Relaxed structures from a DFT study of interstitial B at the 90° Shockley partial in Si (Fd-3m)

They can include metastable forms and reference structures, such as a clean host or a free molecule. Learned potentials proposed many of the starting structures, and made any amorphous part.

The defect in the dipole's cell (BSi576, net moment 1 μB), relaxed in r2SCAN:
577
Lattice="18.8602 -18.9094 0.0129 21.0645 18.9094 -0.0214 0 0 15.3992" pbc="T T T"
Si 19.641 -16.148 0.015
Si 21.828 -15.344 0.018
Si 15.063 -13.008 0.013
Si 21.739 -12.986 0.014
Si 17.285 -12.208 0.016
Si 23.923 -12.155 0.013
Si 10.545 -9.874 0.017
Si 17.259 -9.842 0.013
Si 23.903 -9.812 0.011
Si 19.486 -9.054 0.013
Si 19.519 -6.694 0.014
Si 26.138 -6.684 0.007
Si 8.259 -5.885 0.009
Si 15.068 -5.9 0.007
Si 21.746 -5.901 0.013
Si 28.351 -5.914 0.03
Si 15.167 -3.533 0.007
Si 21.852 -3.544 0.015
Si 3.682 -2.756 0.017
Si 17.441 -2.759 0.009
Si 24.085 -2.748 0.011
Si 17.734 -0.41 0.017
Si 24.347 -0.397 0.004
Si 1.089 0.399 0.021
Si 19.971 0.397 0.003
Si 20.253 2.747 0.012
Si 26.973 2.713 0.008
Si 33.998 2.68 0.009
Si 7.338 2.793 0.002
Si 13.739 2.893 0.019
Si 22.501 3.545 0.015
Si 36.209 3.535 0
Si 15.95 3.601 0.01
Si 29.348 5.822 0.027
Si 16.014 5.936 0.009
Si 22.613 5.904 0.009
Si 31.599 6.631 0.001
Si 18.224 6.709 0.005
Si 24.857 6.681 0.014
Si 24.891 9.047 0.006
Si 11.642 9.068 -0.011
Si 18.249 9.054 0.002
Si 13.85 9.823 0.02
Si 20.456 9.849 -0.002
Si 27.128 9.825 0.012
Si 13.831 12.156 0.047
Si 20.424 12.205 -0.008
Si 27.104 12.202 -0.001
Si 22.633 12.996 -0.007
Si 22.54 15.354 -0.012
Si 18.111 16.135 -0.017
Si 28.414 -3.565 0.053
Si 3.352 -0.396 0.076
Si 7.628 0.43 0.071
Si 29.296 3.423 0.063
Si 30.626 -2.821 0.17
Si 13.343 0.612 0.266
Si 31.204 -0.625 0.894
Si 11.13 0.617 1.258
Si 33.417 -0.625 1.732
Si 11.719 -3.426 1.807
Si 10.574 2.869 1.762
Si 16.322 -16.149 1.934
Si 18.522 -15.345 1.94
Si 18.421 -12.989 1.937
Si 25.023 -12.956 1.924
Si 13.892 -12.261 1.937
Si 20.629 -12.197 1.937
Si 13.891 -9.867 1.93
Si 20.597 -9.841 1.935
Si 27.187 -9.815 1.909
Si 16.131 -9.065 1.94
Si 29.406 -9.094 1.927
Si 9.429 -9.043 1.943
Si 22.805 -9.04 1.937
Si 29.406 -6.774 1.936
Si 16.165 -6.689 1.943
Si 22.834 -6.69 1.937
Si 9.435 -6.638 1.93
Si 18.413 -5.909 1.941
Si 25.049 -5.906 1.931
Si 11.686 -5.825 1.87
Si 25.136 -3.555 1.937
Si 4.836 -3.533 1.945
Si 18.516 -3.546 1.946
Si 33.779 -2.924 1.939
Si 20.766 -2.752 1.939
Si 14.056 -2.703 1.911
Si 21.004 -0.397 1.944
Si 27.57 -0.425 1.927
Si 23.254 0.404 1.919
Si 37.711 0.4 1.886
Si 23.597 2.749 1.94
Si 4.074 2.763 1.933
Si 16.962 2.75 1.939
Si 32.724 3.372 1.928
Si 19.187 3.545 1.939
Si 25.887 3.514 1.95
Si 6.225 3.611 1.905
Si 12.708 3.73 1.923
Si 32.716 5.791 1.922
Si 19.295 5.9 1.931
Si 25.975 5.884 1.94
Si 12.732 6.038 1.93
Si 14.949 6.733 1.933
Si 21.518 6.699 1.932
Si 8.34 6.771 1.863
Si 28.263 9.032 1.939
Si 14.957 9.06 1.938
Si 21.555 9.058 1.927
Si 17.155 9.843 1.926
Si 23.779 9.849 1.927
Si 17.124 12.186 1.92
Si 23.757 12.213 1.922
Si 19.314 12.987 1.918
Si 25.98 13.01 1.924
Si 19.22 15.338 1.907
Si 21.403 16.144 1.91
Si 21.084 18.503 1.909
Si 31.603 -6.023 2.015
Si 27.35 -2.782 1.968
Si 7.059 -2.705 1.955
Si 14.524 -0.374 2.012
Si 4.479 0.416 1.998
Si 16.742 0.397 1.965
Si 30.366 2.647 2.041
Si 28.241 6.634 1.963
Si 31.598 -3.701 2.082
Si 6.792 -0.338 2.106
Si 29.755 0.356 2.38
Si 11.23 -0.341 3.465
Si 34.347 0.348 3.685
Si 9.464 3.685 3.697
Si 26.088 -9.068 3.842
Si 12.776 -9.033 3.847
Si 12.792 -6.633 3.826
Si 10.659 -2.649 3.755
Si 36.625 -0.416 3.783
Si 1.099 0.404 3.837
Si 26.503 0.37 3.829
Si 33.998 2.704 3.822
Si 13.68 2.783 3.83
Si 36.217 3.536 3.831
Si 9.447 6.01 3.765
Si 18.24 9.035 3.848
Si 20.418 12.193 3.844
Si 27.145 12.257 3.846
Si 22.624 12.987 3.844
Si 22.526 15.344 3.836
Si 18.129 16.141 3.835
Si 19.645 -16.146 3.865
Si 21.831 -15.341 3.869
Si 15.068 -13.009 3.856
Si 21.732 -12.991 3.862
Si 17.29 -12.212 3.86
Si 23.924 -12.192 3.859
Si 10.546 -9.871 3.862
Si 17.263 -9.848 3.86
Si 23.889 -9.849 3.858
Si 19.488 -9.059 3.86
Si 19.521 -6.7 3.861
Si 26.093 -6.74 3.854
Si 28.308 -6.04 3.856
Si 15.054 -5.872 3.866
Si 21.745 -5.903 3.861
Si 8.323 -5.803 3.864
Si 28.329 -3.733 3.867
Si 34.846 -3.633 3.881
Si 15.126 -3.495 3.873
Si 21.846 -3.548 3.861
Si 8.311 -3.387 3.854
Si 3.66 -2.765 3.861
Si 24.071 -2.756 3.859
Si 17.418 -2.745 3.873
Si 3.333 -0.405 3.865
Si 17.701 -0.394 3.935
Si 24.28 -0.401 3.851
Si 13.427 0.425 3.905
Si 19.962 0.4 3.895
Si 26.975 2.703 3.895
Si 20.258 2.75 3.866
Si 7.291 2.894 3.858
Si 15.899 3.547 3.858
Si 22.506 3.55 3.862
Si 29.349 5.831 3.917
Si 15.993 5.896 3.855
Si 22.619 5.912 3.857
Si 31.605 6.634 3.853
Si 18.207 6.685 3.854
Si 24.864 6.698 3.857
Si 11.641 6.772 3.853
Si 11.64 9.091 3.858
Si 24.905 9.07 3.852
Si 13.862 9.802 3.871
Si 20.447 9.838 3.851
Si 27.146 9.867 3.854
Si 13.855 12.121 3.896
Si 16.034 12.939 3.861
Si 30.466 -2.875 4.003
Si 29.312 3.436 3.983
Si 7.7 0.604 4.124
Si 29.876 -0.633 4.536
Si 9.903 0.608 5.126
Si 27.684 -0.614 5.576
Si 10.44 2.852 5.63
Si 11.709 -3.435 5.741
Si 33.468 -0.434 5.671
Si 37.723 0.399 5.71
Si 8.354 6.749 5.716
Si 21.119 18.511 5.746
Si 16.304 -16.154 5.783
Si 18.51 -15.355 5.79
Si 18.414 -12.996 5.79
Si 25.02 -12.943 5.798
Si 13.943 -12.205 5.781
Si 20.622 -12.206 5.79
Si 20.587 -9.851 5.788
Si 13.916 -9.83 5.77
Si 27.193 -9.827 5.762
Si 22.795 -9.059 5.783
Si 29.4 -9.068 5.793
Si 9.428 -9.046 5.789
Si 16.151 -9.047 5.783
Si 16.181 -6.681 5.781
Si 22.816 -6.713 5.787
Si 29.401 -6.747 5.799
Si 9.434 -6.645 5.786
Si 31.612 -6.022 5.82
Si 18.426 -5.906 5.785
Si 25.027 -5.943 5.781
Si 11.681 -5.832 5.765
Si 25.086 -3.608 5.787
Si 4.82 -3.55 5.78
Si 18.531 -3.547 5.786
Si 27.295 -2.9 5.774
Si 20.78 -2.75 5.789
Si 33.717 -2.803 5.764
Si 7.028 -2.707 5.771
Si 14.017 -2.696 5.823
Si 21.048 -0.4 5.802
Si 4.313 0.408 5.821
Si 23.282 0.408 5.79
Si 16.947 2.748 5.791
Si 4.075 2.773 5.783
Si 23.588 2.757 5.791
Si 19.18 3.54 5.787
Si 25.862 3.534 5.793
Si 32.864 3.511 5.778
Si 6.232 3.631 5.802
Si 12.653 3.584 5.758
Si 12.699 5.929 5.765
Si 19.29 5.899 5.782
Si 25.965 5.9 5.787
Si 32.787 5.884 5.771
Si 14.918 6.679 5.78
Si 21.517 6.693 5.782
Si 28.219 6.679 5.805
Si 14.946 9.013 5.786
Si 21.553 9.052 5.777
Si 28.254 9.06 5.786
Si 17.15 9.806 5.776
Si 23.777 9.841 5.778
Si 17.134 12.146 5.77
Si 23.75 12.204 5.77
Si 19.316 12.984 5.768
Si 25.972 12.995 5.771
Si 19.235 15.341 5.76
Si 21.418 16.148 5.764
Si 31.594 -3.702 5.856
Si 6.522 -0.373 5.883
Si 16.577 0.406 5.859
Si 30.64 2.687 5.871
Si 14.257 -0.334 5.954
Si 31.29 0.381 6.042
Si 9.81 -0.373 7.311
Si 10.408 -2.681 7.598
Si 26.74 0.338 7.574
Si 34.52 0.363 7.593
Si 9.46 3.677 7.59
Si 9.438 6 7.644
Si 19.639 -16.148 7.719
Si 21.826 -15.346 7.72
Si 15.072 -12.997 7.713
Si 21.737 -12.989 7.715
Si 17.293 -12.202 7.717
Si 23.921 -12.159 7.714
Si 10.549 -9.863 7.715
Si 17.263 -9.837 7.714
Si 23.899 -9.817 7.711
Si 12.786 -9.052 7.698
Si 19.489 -9.051 7.714
Si 26.106 -9.037 7.688
Si 12.815 -6.667 7.676
Si 19.521 -6.691 7.716
Si 26.13 -6.697 7.704
Si 8.259 -5.883 7.71
Si 15.071 -5.896 7.708
Si 21.749 -5.9 7.714
Si 28.344 -5.938 7.721
Si 28.393 -3.596 7.722
Si 34.83 -3.636 7.663
Si 8.185 -3.509 7.699
Si 15.169 -3.53 7.709
Si 21.854 -3.541 7.718
Si 3.684 -2.755 7.721
Si 17.444 -2.757 7.713
Si 24.088 -2.749 7.711
Si 17.736 -0.407 7.723
Si 24.428 -0.405 7.656
Si 36.731 -0.412 7.656
Si 1.085 0.399 7.736
Si 19.976 0.398 7.713
Si 20.254 2.748 7.714
Si 27.015 2.7 7.676
Si 34.02 2.701 7.701
Si 7.335 2.792 7.703
Si 13.738 2.894 7.72
Si 22.502 3.546 7.717
Si 29.325 3.453 7.721
Si 36.227 3.547 7.7
Si 15.947 3.603 7.713
Si 29.357 5.843 7.707
Si 16.013 5.937 7.713
Si 22.613 5.905 7.71
Si 31.609 6.646 7.693
Si 11.642 6.743 7.686
Si 18.223 6.708 7.708
Si 24.857 6.683 7.714
Si 24.89 9.049 7.707
Si 11.641 9.066 7.693
Si 18.249 9.053 7.707
Si 13.859 9.794 7.707
Si 27.127 9.829 7.717
Si 20.455 9.85 7.702
Si 13.85 12.116 7.717
Si 20.425 12.205 7.697
Si 27.103 12.205 7.703
Si 16.031 12.935 7.679
Si 22.633 12.998 7.697
Si 22.541 15.356 7.694
Si 18.122 16.133 7.676
Si 30.615 -2.891 7.806
Si 3.35 -0.396 7.785
Si 7.625 0.429 7.771
Si 13.34 0.612 7.968
Si 31.182 -0.632 8.15
Si 11.128 0.617 8.959
Si 33.313 -0.612 9.336
Si 11.719 -3.426 9.508
Si 10.573 2.869 9.463
Si 16.318 -16.149 9.641
Si 18.52 -15.345 9.644
Si 18.421 -12.988 9.64
Si 25.022 -12.956 9.625
Si 13.897 -12.255 9.636
Si 20.629 -12.196 9.639
Si 13.894 -9.863 9.63
Si 20.6 -9.839 9.636
Si 27.185 -9.816 9.611
Si 16.134 -9.062 9.641
Si 29.4 -9.088 9.632
Si 9.43 -9.044 9.643
Si 22.808 -9.037 9.638
Si 29.4 -6.767 9.64
Si 16.169 -6.686 9.644
Si 22.841 -6.686 9.638
Si 9.435 -6.639 9.631
Si 18.417 -5.906 9.643
Si 25.058 -5.9 9.63
Si 11.687 -5.826 9.571
Si 4.836 -3.534 9.65
Si 18.523 -3.543 9.648
Si 25.153 -3.547 9.635
Si 33.772 -2.897 9.599
Si 27.375 -2.778 9.647
Si 14.055 -2.703 9.612
Si 20.776 -2.75 9.643
Si 21.05 -0.398 9.633
Si 27.616 -0.425 9.602
Si 23.325 0.393 9.594
Si 37.694 0.399 9.618
Si 23.616 2.743 9.629
Si 4.074 2.763 9.635
Si 16.962 2.753 9.641
Si 32.739 3.391 9.614
Si 19.187 3.545 9.64
Si 25.907 3.497 9.624
Si 6.224 3.611 9.607
Si 12.707 3.731 9.625
Si 32.721 5.804 9.615
Si 19.295 5.9 9.633
Si 25.984 5.871 9.626
Si 12.731 6.038 9.633
Si 14.947 6.737 9.637
Si 21.518 6.699 9.633
Si 8.339 6.771 9.565
Si 28.267 9.024 9.639
Si 14.954 9.064 9.645
Si 21.555 9.058 9.629
Si 17.153 9.846 9.629
Si 23.779 9.848 9.629
Si 17.119 12.189 9.623
Si 23.757 12.212 9.625
Si 19.31 12.99 9.621
Si 25.98 13.009 9.628
Si 19.213 15.341 9.611
Si 21.398 16.145 9.615
Si 21.072 18.503 9.628
Si 31.619 -6.084 9.672
Si 31.64 -3.784 9.688
Si 7.059 -2.705 9.658
Si 14.523 -0.374 9.713
Si 4.48 0.416 9.703
Si 16.74 0.399 9.667
Si 29.825 0.375 9.667
Si 30.391 2.675 9.687
Si 28.25 6.622 9.659
Si 6.792 -0.338 9.809
Si 11.23 -0.342 11.165
Si 34.196 0.318 11.38
Si 9.465 3.687 11.398
Si 12.774 -9.037 11.547
Si 26.099 -9.047 11.543
Si 12.791 -6.636 11.526
Si 10.659 -2.65 11.456
Si 24.334 -0.397 11.548
Si 36.536 -0.416 11.488
Si 1.099 0.406 11.545
Si 26.572 0.374 11.536
Si 33.965 2.689 11.521
Si 13.68 2.782 11.53
Si 36.195 3.52 11.534
Si 9.448 6.012 11.467
Si 24.872 6.685 11.549
Si 18.237 9.037 11.55
Si 24.909 9.06 11.548
Si 20.414 12.195 11.546
Si 27.148 12.25 11.547
Si 22.621 12.986 11.546
Si 22.52 15.343 11.539
Si 18.107 16.15 11.533
Si 19.645 -16.144 11.569
Si 21.831 -15.337 11.571
Si 15.056 -13.02 11.558
Si 21.736 -12.985 11.564
Si 17.282 -12.218 11.562
Si 23.929 -12.183 11.56
Si 10.545 -9.878 11.563
Si 17.261 -9.852 11.561
Si 23.899 -9.836 11.559
Si 19.488 -9.06 11.561
Si 19.526 -6.699 11.561
Si 26.115 -6.712 11.556
Si 28.327 -5.978 11.563
Si 15.053 -5.873 11.566
Si 21.753 -5.899 11.562
Si 8.323 -5.806 11.564
Si 28.382 -3.648 11.566
Si 34.818 -3.609 11.566
Si 15.126 -3.496 11.573
Si 21.864 -3.544 11.562
Si 8.311 -3.39 11.555
Si 30.596 -2.962 11.605
Si 3.656 -2.765 11.563
Si 17.42 -2.745 11.572
Si 24.096 -2.749 11.561
Si 30.545 -0.652 11.59
Si 3.332 -0.405 11.569
Si 17.714 -0.396 11.627
Si 13.426 0.425 11.604
Si 19.982 0.396 11.581
Si 20.266 2.747 11.561
Si 26.976 2.706 11.585
Si 7.292 2.895 11.558
Si 22.516 3.542 11.553
Si 15.897 3.551 11.561
Si 29.357 5.798 11.61
Si 15.991 5.902 11.56
Si 22.625 5.906 11.552
Si 31.603 6.625 11.551
Si 18.206 6.687 11.555
Si 11.64 6.777 11.554
Si 11.637 9.097 11.56
Si 13.857 9.816 11.578
Si 20.445 9.839 11.552
Si 27.15 9.857 11.555
Si 13.843 12.139 11.604
Si 16.02 12.957 11.555
Si 29.316 3.388 11.667
Si 7.704 0.606 11.823
Si 9.906 0.609 12.826
B 29.558 -0.267 13.211
Si 10.442 2.853 13.329
Si 11.709 -3.437 13.44
Si 27.627 -0.484 13.444
Si 33.274 -0.459 13.389
Si 37.687 0.392 13.398
Si 8.355 6.755 13.416
Si 21.097 18.51 13.44
Si 16.293 -16.159 13.483
Si 18.502 -15.356 13.49
Si 18.412 -12.997 13.489
Si 25.023 -12.939 13.497
Si 13.926 -12.223 13.483
Si 20.622 -12.202 13.489
Si 13.908 -9.843 13.471
Si 20.593 -9.844 13.488
Si 27.195 -9.82 13.462
Si 9.428 -9.053 13.489
Si 16.144 -9.056 13.483
Si 29.399 -9.054 13.493
Si 22.804 -9.044 13.483
Si 9.433 -6.651 13.486
Si 16.178 -6.687 13.48
Si 22.834 -6.694 13.487
Si 29.397 -6.729 13.503
Si 31.599 -5.992 13.539
Si 18.424 -5.909 13.484
Si 25.05 -5.91 13.483
Si 11.68 -5.835 13.464
Si 4.82 -3.551 13.478
Si 18.532 -3.55 13.483
Si 25.14 -3.566 13.49
Si 20.783 -2.752 13.485
Si 27.363 -2.823 13.494
Si 33.711 -2.797 13.476
Si 7.028 -2.708 13.47
Si 14.016 -2.698 13.521
Si 21.055 -0.401 13.493
Si 4.32 0.41 13.518
Si 23.291 0.406 13.48
Si 16.95 2.746 13.487
Si 4.078 2.775 13.482
Si 23.589 2.755 13.488
Si 19.184 3.538 13.482
Si 25.861 3.53 13.492
Si 32.833 3.477 13.481
Si 6.234 3.634 13.501
Si 12.655 3.585 13.456
Si 12.701 5.93 13.463
Si 19.293 5.897 13.479
Si 25.967 5.894 13.485
Si 32.765 5.858 13.474
Si 14.914 6.692 13.485
Si 21.52 6.689 13.477
Si 28.227 6.652 13.505
Si 14.938 9.031 13.496
Si 21.555 9.049 13.474
Si 28.258 9.04 13.485
Si 17.145 9.815 13.474
Si 23.78 9.835 13.474
Si 17.123 12.157 13.465
Si 23.752 12.2 13.467
Si 19.307 12.988 13.467
Si 25.973 12.993 13.469
Si 19.217 15.345 13.458
Si 21.404 16.148 13.463
Si 31.59 -3.666 13.592
Si 6.527 -0.373 13.581
Si 14.26 -0.336 13.65
Si 16.582 0.405 13.55
Si 30.593 2.648 13.611
Si 31.133 0.348 14.17
Si 9.812 -0.373 15.01
Si 10.408 -2.682 15.297
Si 36.693 -0.414 15.342
Si 34.46 0.336 15.272
Si 9.462 3.679 15.288
Si 9.44 6.002 15.342
Si 12.781 -9.059 15.397
Si 26.11 -9.027 15.388
Si 12.813 -6.672 15.375
Si 34.819 -3.637 15.377
Si 8.186 -3.51 15.397
Si 26.606 0.372 15.369
Si 11.644 6.744 15.382
Si 16.025 12.938 15.381
